Relaxed structures: MgH4O2At2

In MgH4O2At2, one O atom in 8 was replaced by N, F or S. All runs used one cell of 36 atoms, in which the atoms and the lattice relaxed.

MgH4O2At2 (C2/m), relaxed in r2SCAN (VASP):
{"group": "C2/m", "cell": {"a": 8.669, "b": 9.365, "c": 4.362, "beta": 102.76}, "sites": [["At", "4i", 0.2444, 0.5, 0.4053], ["H", "8j", 0.0754, 0.276, 0.1384], ["Mg", "2a", 0, 0, 0], ["O", "4g", 0, 0.214, 0]]}

MgH4O2At2 (C2/m), relaxed in PBEsol (VASP):
{"group": "C2/m", "cell": {"a": 8.528, "b": 9.233, "c": 4.319, "beta": 102.4}, "sites": [["At", "4i", 0.2417, 0.5, 0.4042], ["H", "8j", 0.0772, 0.2811, 0.1417], ["Mg", "2a", 0, 0, 0], ["O", "4g", 0, 0.2169, 0]]}

N substituting for O in MgH4O2At2 (C2/m), 1 in 8, spin-polarized, relaxed in r2SCAN (VASP):
36
Lattice="-1.7594 0 8.5169 7.7757 0 4.2863 0.8797 9.4136 -4.2584" pbc="T T T"
At 2.563 9.374 -1.773
H 3.807 7.32 -0.575
Mg 4.328 4.732 0.014
O 4.328 6.739 0.014
O -0.006 7.444 0.087
H 0.487 2.636 0.612
H 4.848 7.32 0.603
H 0.527 6.865 0.663
At 1.746 4.653 1.713
At 6.093 9.374 1.801
At 5.984 4.81 2.572
H 2.917 7.187 3.643
H 2.929 1.963 3.681
H 7.202 2.619 3.738
H 7.241 6.866 3.792
O -0.83 2.048 4.216
Mg -0.879 0.044 4.294
O 7.726 2.048 4.329
O 3.448 2.545 4.272
Mg 3.448 4.532 4.272
N 3.448 6.577 4.272
H -0.306 2.619 4.806
H -0.345 6.866 4.752
H 3.967 1.963 4.864
H 3.979 7.187 4.902
At 0.912 4.81 5.973
At 0.814 0.115 6.756
At 5.15 4.653 6.832
H 6.409 2.636 7.933
H 6.369 6.865 7.881
H 2.032 2.145 7.957
O 2.568 2.727 8.531
O 6.902 7.444 8.458
H 3.105 2.145 9.105
At 4.322 0.115 10.305
Mg 6.016 0.044 12.767

N substituting for O in MgH4O2At2 (C2/m), 1 in 8, spin-polarized, relaxed in PBEsol (VASP):
36
Lattice="-1.6956 0 8.4327 7.6422 0 4.2746 0.8478 9.2932 -4.2164" pbc="T T T"
At 2.524 9.257 -1.753
H 3.718 7.286 -0.57
Mg 4.245 4.69 0.029
O 4.245 6.694 0.029
O 0.006 7.333 0.108
H 0.481 2.657 0.607
H 4.772 7.286 0.628
H 0.541 6.738 0.694
At 1.688 4.591 1.701
At 5.966 9.257 1.811
At 5.912 4.787 2.568
H 2.869 1.867 3.646
H 2.855 7.066 3.614
H 7.051 2.637 3.702
H 7.11 6.748 3.792
O -0.788 2.058 4.191
O 3.397 2.461 4.245
Mg 3.397 4.438 4.245
N 3.397 6.448 4.245
Mg -0.839 0.053 4.272
O 7.583 2.058 4.3
H -0.316 6.748 4.699
H 3.925 1.867 4.845
H -0.256 2.637 4.789
H 3.939 7.066 4.877
At 0.882 4.787 5.923
At 0.864 0.113 6.712
At 5.106 4.591 6.79
H 6.254 6.738 7.797
H 2.009 2.092 7.876
H 6.313 2.657 7.884
O 6.789 7.333 8.383
O 2.549 2.686 8.462
H 3.09 2.092 9.047
At 4.235 0.113 10.212
Mg 5.938 0.053 12.651

S substituting for O in MgH4O2At2 (C2/m), 1 in 8, relaxed in r2SCAN (VASP):
36
Lattice="-1.8332 0 8.472 7.7657 0 4.1962 0.9166 9.7066 -4.236" pbc="T T T"
At 2.602 9.554 -1.712
H 3.836 7.394 -0.622
Mg 0.047 0.03 0.036
O 4.341 6.816 -0.02
O -0.041 2.04 0.217
H 4.847 7.394 0.582
H 0.453 7.142 0.674
H 0.524 2.619 0.765
At 1.761 4.813 1.732
At 6.081 9.554 1.672
At 6.038 4.74 2.508
H 2.753 7.958 3.441
H 2.889 1.957 3.643
H 7.136 7.114 3.738
H 7.256 2.619 3.782
O -0.807 7.707 4.121
O 3.425 2.54 4.216
Mg 3.425 4.53 4.216
S 3.425 7.072 4.216
O 7.656 7.707 4.312
H -0.407 2.619 4.65
H -0.287 7.114 4.694
H 3.96 1.957 4.789
H 4.096 7.958 4.991
At 0.812 4.74 5.924
At 0.689 0.287 6.664
At 5.089 4.813 6.701
H 6.325 2.619 7.667
H 6.396 7.142 7.758
H 1.976 2.239 7.869
O 6.89 2.04 8.215
Mg 6.802 0.03 8.396
O 2.508 2.814 8.452
Mg 2.508 4.811 8.452
H 3.04 2.239 9.035
At 4.327 0.287 10.24

S substituting for O in MgH4O2At2 (C2/m), 1 in 8, relaxed in PBEsol (VASP):
36
Lattice="-1.7883 0 8.3981 7.639 0 4.1733 0.8941 9.5539 -4.1991" pbc="T T T"
At 2.576 9.396 -1.684
H 3.748 7.347 -0.618
Mg 0.049 0.021 0.037
O 4.267 6.757 -0.013
O -0.041 2.034 0.213
H 4.785 7.347 0.592
H 0.444 6.964 0.683
H 0.521 2.633 0.769
At 1.707 4.755 1.711
At 5.958 9.396 1.658
At 5.964 4.672 2.518
H 2.686 7.876 3.407
H 2.832 1.863 3.603
H 7.113 2.617 3.746
H 6.994 6.941 3.703
O -0.777 7.545 4.087
O 3.372 2.46 4.186
Mg 3.372 4.446 4.186
S 3.372 6.97 4.186
O 7.522 7.545 4.285
H -0.368 2.617 4.626
H -0.249 6.941 4.669
H 3.913 1.863 4.769
H 4.059 7.876 4.965
At 0.781 4.672 5.854
At 0.713 0.291 6.612
At 5.038 4.755 6.662
H 6.224 2.633 7.603
H 6.301 6.964 7.689
H 1.938 2.177 7.794
O 6.786 2.034 8.16
Mg 6.696 0.021 8.335
O 2.478 2.762 8.385
Mg 2.478 4.757 8.385
H 3.019 2.177 8.977
At 4.244 0.291 10.159
